Relaxed structures: amorphous Al0.8Si0.2O0.64N0.64 on GaN

The learned potential PET-MAD made the insulator by melting and quenching. DFT then relaxed each cell, the stacks only partly.

A periodic stack with two interfaces, and hydrogen caps where the channel is cut (Al48Ga120H18N162O42Si12), relaxed in r2SCAN:
402
Lattice="9.5674 5.5237 0 -9.5674 5.5237 0 0 0 46.0744" pbc="T T T"
Ga -1.625 2.75 0.011
Ga 1.527 2.768 0.007
Ga -6.341 5.505 -0.004
Ga 6.347 5.561 -0.003
Ga -1.614 8.272 0.303
N -6.36 7.371 0.5
N 1.603 10.112 0.518
N -4.779 4.594 0.599
N 4.786 4.588 0.631
N 7.967 4.602 0.616
N -3.213 7.339 0.645
N -0.021 7.341 0.637
N -0.028 1.834 0.723
N -1.594 4.592 0.66
N 1.577 4.596 0.654
N 3.131 7.334 0.704
N 6.388 7.356 0.705
Ga -3.185 1.845 2.607
Ga -0.01 1.848 2.616
Ga 3.19 1.848 2.554
Ga -4.781 4.595 2.577
Ga -1.591 4.596 2.593
Ga 1.594 4.606 2.585
Ga 4.781 4.606 2.578
Ga 7.97 4.626 2.608
Ga -3.209 7.353 2.619
Ga 0.016 7.351 2.615
Ga 3.186 7.358 2.6
Ga 1.595 10.122 2.556
N 0 0 3.237
N -4.784 2.762 3.237
N -1.595 2.762 3.237
N 1.595 2.762 3.237
N 4.784 2.762 3.237
N -6.378 5.524 3.237
N -3.189 5.524 3.237
N 0 5.524 3.237
N 3.189 5.524 3.237
N 6.378 5.524 3.237
N -1.595 8.286 3.237
N 1.595 8.286 3.237
Ga 0 0 5.194
Ga -4.784 2.762 5.194
Ga -1.595 2.762 5.194
Ga 1.595 2.762 5.194
Ga 4.784 2.762 5.194
Ga -6.378 5.524 5.194
Ga -3.189 5.524 5.194
Ga 0 5.524 5.194
Ga 3.189 5.524 5.194
Ga 6.378 5.524 5.194
Ga -1.595 8.286 5.194
Ga 1.595 8.286 5.194
N -3.189 1.841 5.835
N 0 1.841 5.835
N 3.189 1.841 5.835
N -7.973 4.603 5.835
N -4.784 4.603 5.835
N -1.595 4.603 5.835
N 1.595 4.603 5.835
N 4.784 4.603 5.835
N 7.973 4.603 5.835
N -3.189 7.365 5.835
N 0 7.365 5.835
N 3.189 7.365 5.835
Ga -3.189 1.841 7.792
Ga 0 1.841 7.792
Ga 3.189 1.841 7.792
Ga -7.973 4.603 7.792
Ga -4.784 4.603 7.792
Ga -1.595 4.603 7.792
Ga 1.595 4.603 7.792
Ga 4.784 4.603 7.792
Ga 7.973 4.603 7.792
Ga -3.189 7.365 7.792
Ga 0 7.365 7.792
Ga 3.189 7.365 7.792
N 0 0 8.432
N -4.784 2.762 8.432
N -1.595 2.762 8.432
N 1.595 2.762 8.432
N 4.784 2.762 8.432
N -6.378 5.524 8.432
N -3.189 5.524 8.432
N 0 5.524 8.432
N 3.189 5.524 8.432
N 6.378 5.524 8.432
N -1.595 8.286 8.432
N 1.595 8.286 8.432
Ga 0 0 10.389
Ga -4.784 2.762 10.389
Ga -1.595 2.762 10.389
Ga 1.595 2.762 10.389
Ga 4.784 2.762 10.389
Ga -6.378 5.524 10.389
Ga -3.189 5.524 10.389
Ga 0 5.524 10.389
Ga 3.189 5.524 10.389
Ga 6.378 5.524 10.389
Ga -1.595 8.286 10.389
Ga 1.595 8.286 10.389
N -3.189 1.841 11.029
N 0 1.841 11.029
N 3.189 1.841 11.029
N -7.973 4.603 11.029
N -4.784 4.603 11.029
N -1.595 4.603 11.029
N 1.595 4.603 11.029
N 4.784 4.603 11.029
N 7.973 4.603 11.029
N -3.189 7.365 11.029
N 0 7.365 11.029
N 3.189 7.365 11.029
H -3.189 1.841 12.049
H 0 1.841 12.049
H 3.189 1.841 12.049
H -7.973 4.603 12.049
H -1.595 4.603 12.049
H 4.784 4.603 12.049
H -3.189 7.365 12.049
H 0 7.365 12.049
H 3.189 7.365 12.049
H -3.189 1.841 16.009
H 0 1.841 16.009
H 3.189 1.841 16.009
H -7.973 4.603 16.009
H -1.595 4.603 16.009
H 4.784 4.603 16.009
H -3.189 7.365 16.009
H 0 7.365 16.009
H 3.189 7.365 16.009
N -3.189 1.841 17.029
N 0 1.841 17.029
N 3.189 1.841 17.029
N -7.973 4.603 17.029
N -4.784 4.603 17.029
N -1.595 4.603 17.029
N 1.595 4.603 17.029
N 4.784 4.603 17.029
N 7.973 4.603 17.029
N -3.189 7.365 17.029
N 0 7.365 17.029
N 3.189 7.365 17.029
Ga 0 0 17.669
Ga -4.784 2.762 17.669
Ga -1.595 2.762 17.669
Ga 1.595 2.762 17.669
Ga 4.784 2.762 17.669
Ga -6.378 5.524 17.669
Ga -3.189 5.524 17.669
Ga 0 5.524 17.669
Ga 3.189 5.524 17.669
Ga 6.378 5.524 17.669
Ga -1.595 8.286 17.669
Ga 1.595 8.286 17.669
N 0 0 19.626
N -4.784 2.762 19.626
N -1.595 2.762 19.626
N 1.595 2.762 19.626
N 4.784 2.762 19.626
N -6.378 5.524 19.626
N -3.189 5.524 19.626
N 0 5.524 19.626
N 3.189 5.524 19.626
N 6.378 5.524 19.626
N -1.595 8.286 19.626
N 1.595 8.286 19.626
Ga -3.189 1.841 20.266
Ga 0 1.841 20.266
Ga 3.189 1.841 20.266
Ga -7.973 4.603 20.266
Ga -4.784 4.603 20.266
Ga -1.595 4.603 20.266
Ga 1.595 4.603 20.266
Ga 4.784 4.603 20.266
Ga 7.973 4.603 20.266
Ga -3.189 7.365 20.266
Ga 0 7.365 20.266
Ga 3.189 7.365 20.266
N -3.189 1.841 22.223
N 0 1.841 22.223
N 3.189 1.841 22.223
N -7.973 4.603 22.223
N -4.784 4.603 22.223
N -1.595 4.603 22.223
N 1.595 4.603 22.223
N 4.784 4.603 22.223
N 7.973 4.603 22.223
N -3.189 7.365 22.223
N 0 7.365 22.223
N 3.189 7.365 22.223
Ga 0 0 22.863
Ga -4.784 2.762 22.863
Ga -1.595 2.762 22.863
Ga 1.595 2.762 22.863
Ga 4.784 2.762 22.863
Ga -6.378 5.524 22.863
Ga -3.189 5.524 22.863
Ga 0 5.524 22.863
Ga 3.189 5.524 22.863
Ga 6.378 5.524 22.863
Ga -1.595 8.286 22.863
Ga 1.595 8.286 22.863
N 0 0 24.82
N -4.784 2.762 24.82
N -1.595 2.762 24.82
N 1.595 2.762 24.82
N 4.784 2.762 24.82
N -6.378 5.524 24.82
N -3.189 5.524 24.82
N 0 5.524 24.82
N 3.189 5.524 24.82
N 6.378 5.524 24.82
N -1.595 8.286 24.82
N 1.595 8.286 24.82
Ga -4.792 4.618 25.437
Ga 1.596 4.605 25.449
Ga 4.787 4.605 25.449
Ga 3.191 7.368 25.441
Ga -3.179 1.844 25.511
Ga -0.001 1.854 25.491
Ga -7.953 4.609 25.492
Ga -1.602 4.597 25.503
Ga 7.965 4.6 25.465
Ga -6.369 7.358 25.492
Ga -3.19 7.369 25.46
Ga -0.002 7.365 25.454
N -4.81 4.667 27.326
N 1.608 4.604 27.369
N 4.792 4.631 27.368
N 7.97 4.615 27.404
N -3.186 7.401 27.39
N 0.005 7.379 27.375
N 3.203 7.389 27.362
N -3.152 1.863 27.518
N 0.024 1.867 27.503
N -7.928 4.635 27.493
N -1.62 4.585 27.484
N -6.346 7.366 27.461
Ga 4.816 2.814 28.048
Ga -4.786 2.854 28.006
Ga 3.195 5.553 27.975
Ga -1.589 8.278 28.035
Ga 1.607 8.283 28.001
Ga -0.003 11.026 28.002
Ga 1.655 2.808 28.068
Ga 0.005 5.52 28.082
Ga 6.367 5.516 28.133
Ga -3.244 5.552 28.064
Ga -1.561 2.774 28.2
Ga -6.317 5.542 28.216
N -5.185 3.233 29.774
N -3.785 5.768 29.836
O 9.359 5.512 29.877
N 0.156 5.562 29.909
N 3.288 5.606 29.907
O 1.576 8.05 29.877
N 4.72 2.986 30.042
N 6.295 5.18 30.004
N -1.562 8.207 29.97
N 1.763 2.89 30.052
O -6.675 6.146 30.202
O -1.079 2.485 30.383
Al 3.223 7.513 30.446
Al 1.585 4.72 30.538
Si 4.724 4.785 30.536
Al 0.037 7.266 30.456
Al 0.426 1.533 30.628
Si 3.281 2.194 30.611
Al -3.125 7.284 30.61
Al -1.596 10.051 30.555
Si -4.325 4.371 30.696
N -3.021 3.846 31.656
Si -1.941 2.622 31.863
N -5.222 4.942 32.193
O 7.188 6.595 32.177
O 0.163 7.236 32.215
N 3.536 7.664 32.214
N 0.843 0.993 32.339
N 4.439 5.006 32.251
O -1.183 9.662 32.267
N 3.5 2.213 32.361
O 1.669 4.741 32.352
Al -6.897 5.918 32.362
N -2.883 7.01 32.489
Al -3.402 5.159 32.928
Si -6.01 3.641 33.01
Al 6.168 5.425 32.987
Al 3.06 3.896 33.106
Al -1.252 7.956 33.089
N -0.958 3.019 33.291
Al 0.902 6.052 33.333
Al -4.306 7.843 33.324
N 2.013 9.852 33.311
Si 3.835 6.5 33.399
Al 0.171 10.241 33.359
Si 0.222 1.875 33.663
O 6.201 3.796 33.886
O -0.577 5.609 34.096
N 5.295 6.398 34.313
N 2.336 6.614 34.443
O -0.429 0.531 34.486
O -5.481 3.248 34.504
N -3.029 4.369 34.521
Si -1.347 4.249 34.563
N -0.2 8.65 34.552
O 1.23 2.596 34.708
Al -3.817 2.67 34.833
O -4.866 6.959 34.751
Al 1.771 8.604 34.804
N 3.577 4.163 34.852
Al 5.476 4.56 35.454
Al 3.61 2.569 35.759
O -2.601 1.945 35.914
Al 2.892 5.536 36.03
Al 8.185 6.173 36.003
O 7.341 4.627 36.141
Al -1.221 8.607 36.105
O 2.168 9.621 36.222
N -0.868 4.076 36.259
Al -3.917 6.713 36.319
Al 0.777 2.86 36.447
O -2.099 6.95 36.393
N -4.356 8.505 36.7
N 2.498 1.667 36.939
O 4.59 5.595 37.012
N -0.455 1.624 37.243
N -4.894 5.445 37.23
Si -6.612 5.498 37.216
Al -1.354 5.57 37.237
N 1.916 4.234 37.286
O 2.188 6.974 37.262
Al -1.959 2.853 37.357
O -0.161 8.517 37.522
Al 1.689 8.753 37.806
O -3.694 2.715 38.061
Al 5.202 4.074 38.08
Al 1.388 5.707 38.145
Al 2.599 2.871 38.428
O -2.492 4.878 38.443
Al 5.171 6.68 38.406
Al -4.248 4.432 38.625
N -7.268 4.806 38.562
N -0.261 5.906 38.782
Al -0.109 1.425 38.996
Al -0.354 7.743 39.138
N 6.122 5.205 39.196
O 3.903 3.761 39.307
O -1.208 2.855 39.503
O 1.439 2.194 39.597
Al -1.314 4.73 39.843
N 1.239 8.271 39.767
N 9.187 5.452 39.92
N 4.07 6.841 39.929
O -1.809 8.25 39.938
Al 1.264 10.178 40.02
Al 7.593 4.719 40.23
N -4.66 4.236 40.39
Al 4.664 5.088 40.409
Al 2.426 7.379 40.802
Si 4.861 8.154 40.993
Al 1.623 1.777 41.343
Al -1.637 2.664 41.281
O -7.411 5.587 41.324
N -1.44 4.464 41.612
Si -2.116 8.045 41.59
N -3.276 1.953 41.707
Al -5.884 4.753 41.801
O -3.368 7.049 41.807
N 7.084 4.121 41.897
N 3.43 8.422 41.994
O -0.101 1.916 42.079
O 2.496 3.016 42.091
O 4.442 4.829 42.121
N 1.911 6.154 42.082
O -0.811 7.499 42.356
Al 2.719 4.605 42.667
Al 5.821 4.325 43.12
Al 0.512 6.721 43.102
O -5.522 5.683 43.305
Al -4.111 6.668 43.3
Al -1.627 4.655 43.376
Al 3.142 7.274 43.45
Al 6.232 7.341 43.536
Si -0.18 1.936 43.73
N -1.692 2.776 44.133
O -4.218 8.335 44.148
O -0.234 5.502 44.204
O -2.939 5.619 44.222
O 6.352 5.614 44.23
O 1.536 7.768 44.239
O -0.14 0.413 44.276
O 1.055 2.795 44.336
O 3.084 5.402 44.263
N 4.679 7.837 44.302
Ga -0.014 0.041 46.041
Ga 4.827 2.804 45.973
Ga -0.006 5.48 46.044
Ga 1.589 8.219 46.022
Ga -3.16 5.484 46.062
Ga 3.176 5.512 46.064
Ga 4.747 8.207 46.052

A periodic stack with two interfaces, and hydrogen caps where the channel is cut (Al48Ga120H18N162O42Si12), relaxed in r2SCAN:
402
Lattice="9.5674 5.5237 0 -9.5674 5.5237 0 0 0 46.2129" pbc="T T T"
Ga 4.763 2.862 0.012
Ga -3.213 5.617 0.035
Ga 1.561 8.324 0.035
Ga -6.36 5.533 0.115
Ga 0.041 5.533 0.076
Ga 3.201 5.543 0.051
Ga -1.624 8.269 0.09
N 0.017 1.801 0.638
N 3.206 1.864 0.621
N -4.754 4.611 0.645
N -1.598 4.619 0.561
N 1.612 4.568 0.608
N 7.923 4.615 0.6
N 3.208 7.411 0.562
N -3.202 1.859 0.669
N -7.962 4.625 0.692
N 4.771 4.667 0.696
N -3.235 7.42 0.711
N -0.009 7.366 0.713
Ga 0.001 1.834 2.572
Ga 3.191 1.851 2.586
Ga -7.978 4.608 2.618
Ga -4.775 4.592 2.593
Ga -1.599 4.597 2.565
Ga 1.601 4.591 2.588
Ga 4.791 4.615 2.611
Ga 7.96 4.616 2.569
Ga -3.198 7.373 2.628
Ga -0.001 7.368 2.631
Ga 3.202 7.379 2.554
Ga 6.372 7.365 2.576
N 0 0 3.237
N -4.784 2.762 3.237
N -1.595 2.762 3.237
N 1.595 2.762 3.237
N 4.784 2.762 3.237
N -6.378 5.524 3.237
N -3.189 5.524 3.237
N 0 5.524 3.237
N 3.189 5.524 3.237
N 6.378 5.524 3.237
N -1.595 8.286 3.237
N 1.595 8.286 3.237
Ga 0 0 5.194
Ga -4.784 2.762 5.194
Ga -1.595 2.762 5.194
Ga 1.595 2.762 5.194
Ga 4.784 2.762 5.194
Ga -6.378 5.524 5.194
Ga -3.189 5.524 5.194
Ga 0 5.524 5.194
Ga 3.189 5.524 5.194
Ga 6.378 5.524 5.194
Ga -1.595 8.286 5.194
Ga 1.595 8.286 5.194
N -3.189 1.841 5.835
N 0 1.841 5.835
N 3.189 1.841 5.835
N -7.973 4.603 5.835
N -4.784 4.603 5.835
N -1.595 4.603 5.835
N 1.595 4.603 5.835
N 4.784 4.603 5.835
N 7.973 4.603 5.835
N -3.189 7.365 5.835
N 0 7.365 5.835
N 3.189 7.365 5.835
Ga -3.189 1.841 7.792
Ga 0 1.841 7.792
Ga 3.189 1.841 7.792
Ga -7.973 4.603 7.792
Ga -4.784 4.603 7.792
Ga -1.595 4.603 7.792
Ga 1.595 4.603 7.792
Ga 4.784 4.603 7.792
Ga 7.973 4.603 7.792
Ga -3.189 7.365 7.792
Ga 0 7.365 7.792
Ga 3.189 7.365 7.792
N 0 0 8.432
N -4.784 2.762 8.432
N -1.595 2.762 8.432
N 1.595 2.762 8.432
N 4.784 2.762 8.432
N -6.378 5.524 8.432
N -3.189 5.524 8.432
N 0 5.524 8.432
N 3.189 5.524 8.432
N 6.378 5.524 8.432
N -1.595 8.286 8.432
N 1.595 8.286 8.432
Ga 0 0 10.389
Ga -4.784 2.762 10.389
Ga -1.595 2.762 10.389
Ga 1.595 2.762 10.389
Ga 4.784 2.762 10.389
Ga -6.378 5.524 10.389
Ga -3.189 5.524 10.389
Ga 0 5.524 10.389
Ga 3.189 5.524 10.389
Ga 6.378 5.524 10.389
Ga -1.595 8.286 10.389
Ga 1.595 8.286 10.389
N -3.189 1.841 11.029
N 0 1.841 11.029
N 3.189 1.841 11.029
N -7.973 4.603 11.029
N -4.784 4.603 11.029
N -1.595 4.603 11.029
N 1.595 4.603 11.029
N 4.784 4.603 11.029
N 7.973 4.603 11.029
N -3.189 7.365 11.029
N 0 7.365 11.029
N 3.189 7.365 11.029
H -3.189 1.841 12.049
H 0 1.841 12.049
H 3.189 1.841 12.049
H -7.973 4.603 12.049
H -1.595 4.603 12.049
H 4.784 4.603 12.049
H -3.189 7.365 12.049
H 0 7.365 12.049
H 3.189 7.365 12.049
H -3.189 1.841 16.009
H 0 1.841 16.009
H 3.189 1.841 16.009
H -7.973 4.603 16.009
H -1.595 4.603 16.009
H 4.784 4.603 16.009
H -3.189 7.365 16.009
H 0 7.365 16.009
H 3.189 7.365 16.009
N -3.189 1.841 17.029
N 0 1.841 17.029
N 3.189 1.841 17.029
N -7.973 4.603 17.029
N -4.784 4.603 17.029
N -1.595 4.603 17.029
N 1.595 4.603 17.029
N 4.784 4.603 17.029
N 7.973 4.603 17.029
N -3.189 7.365 17.029
N 0 7.365 17.029
N 3.189 7.365 17.029
Ga 0 0 17.669
Ga -4.784 2.762 17.669
Ga -1.595 2.762 17.669
Ga 1.595 2.762 17.669
Ga 4.784 2.762 17.669
Ga -6.378 5.524 17.669
Ga -3.189 5.524 17.669
Ga 0 5.524 17.669
Ga 3.189 5.524 17.669
Ga 6.378 5.524 17.669
Ga -1.595 8.286 17.669
Ga 1.595 8.286 17.669
N 0 0 19.626
N -4.784 2.762 19.626
N -1.595 2.762 19.626
N 1.595 2.762 19.626
N 4.784 2.762 19.626
N -6.378 5.524 19.626
N -3.189 5.524 19.626
N 0 5.524 19.626
N 3.189 5.524 19.626
N 6.378 5.524 19.626
N -1.595 8.286 19.626
N 1.595 8.286 19.626
Ga -3.189 1.841 20.266
Ga 0 1.841 20.266
Ga 3.189 1.841 20.266
Ga -7.973 4.603 20.266
Ga -4.784 4.603 20.266
Ga -1.595 4.603 20.266
Ga 1.595 4.603 20.266
Ga 4.784 4.603 20.266
Ga 7.973 4.603 20.266
Ga -3.189 7.365 20.266
Ga 0 7.365 20.266
Ga 3.189 7.365 20.266
N -3.189 1.841 22.223
N 0 1.841 22.223
N 3.189 1.841 22.223
N -7.973 4.603 22.223
N -4.784 4.603 22.223
N -1.595 4.603 22.223
N 1.595 4.603 22.223
N 4.784 4.603 22.223
N 7.973 4.603 22.223
N -3.189 7.365 22.223
N 0 7.365 22.223
N 3.189 7.365 22.223
Ga 0 0 22.863
Ga -4.784 2.762 22.863
Ga -1.595 2.762 22.863
Ga 1.595 2.762 22.863
Ga 4.784 2.762 22.863
Ga -6.378 5.524 22.863
Ga -3.189 5.524 22.863
Ga 0 5.524 22.863
Ga 3.189 5.524 22.863
Ga 6.378 5.524 22.863
Ga -1.595 8.286 22.863
Ga 1.595 8.286 22.863
N 0 0 24.82
N -4.784 2.762 24.82
N -1.595 2.762 24.82
N 1.595 2.762 24.82
N 4.784 2.762 24.82
N -6.378 5.524 24.82
N -3.189 5.524 24.82
N 0 5.524 24.82
N 3.189 5.524 24.82
N 6.378 5.524 24.82
N -1.595 8.286 24.82
N 1.595 8.286 24.82
Ga 3.19 1.842 25.443
Ga -4.777 4.603 25.435
Ga -3.185 1.841 25.477
Ga -0.007 1.839 25.466
Ga -1.591 4.599 25.47
Ga 1.595 4.605 25.475
Ga 4.786 4.607 25.481
Ga 7.966 4.606 25.469
Ga -3.188 7.364 25.456
Ga -0.002 7.365 25.478
Ga 3.193 7.361 25.458
Ga 1.589 10.119 25.451
N -3.187 1.85 27.445
N -0.021 1.824 27.419
N -4.759 4.598 27.37
N -1.583 4.588 27.413
N 1.6 4.59 27.449
N 4.793 4.598 27.442
N 7.942 4.611 27.422
N 3.231 7.327 27.399
N -6.384 7.351 27.379
N -3.183 7.355 27.401
N -0.016 7.359 27.429
N 1.584 10.088 27.376
Ga 1.585 2.731 28.003
Ga -4.79 2.777 28.001
Ga -6.388 5.482 27.962
Ga -3.161 5.519 28.032
Ga -4.788 8.261 28.045
Ga -1.602 8.292 28.033
Ga 0.006 11.004 28.042
Ga -1.592 2.769 28.116
Ga 0.001 5.524 28.095
Ga 3.193 5.507 28.077
Ga 6.363 5.548 28.128
Ga 1.623 8.233 28.096
O 1.58 2.299 29.863
O -4.462 3.107 29.936
N -6.261 5.388 29.866
O -0.061 5.43 29.918
N 1.82 8.169 29.915
O -1.968 8.503 29.914
N 4.704 2.715 29.963
N -3.184 5.543 30.003
O 3.243 5.452 29.981
N -0.019 10.905 29.976
N -1.543 2.761 30.083
N 6.309 5.642 30.119
Si -4.723 4.727 30.451
Al -6.389 7.207 30.489
Al -0.004 1.683 30.554
Al 4.741 4.544 30.631
Al 7.927 4.639 30.592
Al -3.238 7.395 30.638
Al 1.554 9.835 30.566
Al -3.201 1.981 30.723
Al -1.448 4.657 30.676
Al 2.033 6.637 30.884
O -4.896 4.909 32.008
O 3.246 6.745 32.349
O 0.85 6.953 32.277
N -6.529 7.104 32.311
N -0.006 1.691 32.404
N 1.518 9.834 32.405
O -1.509 10.146 32.39
O -3.185 2.419 32.471
N 4.858 4.188 32.452
O 1.821 4.355 32.517
N -3.155 7.461 32.478
N -1.234 4.692 32.56
Al 1.584 2.587 32.905
Al -6.44 5.188 32.923
Al -1.471 2.805 33.006
Al -4.96 7.798 33.031
Al 3.419 5.138 33.102
Al 0.421 5.442 33.078
Al 2.135 8.059 33.141
Al -2.933 9.312 33.148
Al 0.072 10.851 33.168
Al -2.456 5.965 33.549
O -5.857 3.489 33.743
Al -4.143 3.101 34.004
O -3.468 4.697 34.295
O -1.688 2.091 34.613
O -7.103 5.502 34.557
N 1.422 2.735 34.75
O 3.383 4.683 34.814
N 0.74 5.622 34.87
N -5.089 7.531 34.85
O 2.006 7.916 34.925
O -0.133 0.141 34.986
N 6.546 4.229 34.956
N -2.379 6.81 35.17
Al -6.772 7.032 35.344
O 5.417 7.376 35.327
Al -6.616 3.929 35.418
Al 6.857 6.155 35.416
Al -0.126 1.927 35.465
Si 1.746 4.351 35.466
N -0.365 8.535 35.527
Al 4.763 3.709 35.633
Al -3.935 5.98 35.713
Si 0.709 7.175 35.779
Si -2.014 8.319 35.799
O -5.212 4.713 36.151
Al 0.228 10.043 36.405
O 1.941 9.66 36.853
O -0.12 2.208 37.089
N 1.994 4.2 37.062
O -6.781 6.784 37.081
N 6.719 6.191 37.195
Si 5.346 7.188 37.18
O 4.464 3.398 37.349
O 3.929 6.481 37.405
N 1.01 6.946 37.399
O -2.395 8.59 37.37
O -4.086 6.386 37.542
Al -5.627 5.507 37.696
Al 2.4 5.789 37.837
Al 2.761 2.841 37.949
O -4.167 3.059 37.99
Al -3.818 8.019 38.195
N -0.031 10.59 38.179
Al 0.292 1.417 38.535
Al 7.664 5.537 38.639
Al 1.597 9.641 38.62
Al 0.415 6.757 39.098
N -6.238 4.793 39.286
N 1.747 2.218 39.423
O -1.21 1.452 39.523
Al -4.644 3.462 39.642
N 1.788 5.44 39.59
N -1.298 6.563 39.782
O -4.585 8.153 39.751
O 1.173 8.339 39.789
O 6.63 5 39.927
Al 1.092 3.804 40.218
O -3.314 4.473 40.402
O 4.699 7.392 40.393
O -0.747 3.855 40.518
Si -1.832 5.122 40.55
Al -6.835 5.997 40.731
Al 5.7 6.06 40.909
Al -1.114 2.098 41.109
Al 2.734 5.599 41.187
Si 4.77 2.843 41.331
Al -1.633 7.634 41.259
Si 1.421 8.501 41.441
N -7.372 4.481 41.837
O 1.804 4.158 41.864
N 4.488 4.758 41.865
N -6.063 7.318 41.863
O -2.709 1.615 42.019
N 0.382 1.712 42.007
N 2.11 7.055 42.033
O -1.631 5.769 42.108
N -3.261 8.039 42.065
N -0.249 8.562 42.066
Al 1.939 2.538 42.554
Al -7.631 4.564 43.624
Si 4.637 4.846 43.634
Al -0.087 1.407 43.696
Si -3.08 1.868 43.669
Al 1.704 6.588 43.687
Si -3.357 7.837 43.725
Si -0.285 8.951 43.714
Al -4.607 4.791 43.808
Al -1.453 6.094 43.77
N -4.25 3.071 44.164
N 5.88 5.858 44.249
N 0.133 10.632 44.241
O 1.452 2.292 44.337
O 3.133 5.482 44.323
N -3.327 6.061 44.284
N -1.573 2.228 44.365
N 4.95 3.261 44.366
O 0.17 5.727 44.383
N -1.656 8.039 44.359
N 1.297 8.341 44.363
O -6.211 5.213 44.456
Ga 1.589 2.706 46.141
Ga -4.706 2.788 46.053
Ga 6.327 5.582 46.111
Ga -1.594 2.71 46.158
Ga -0.011 10.984 46.182
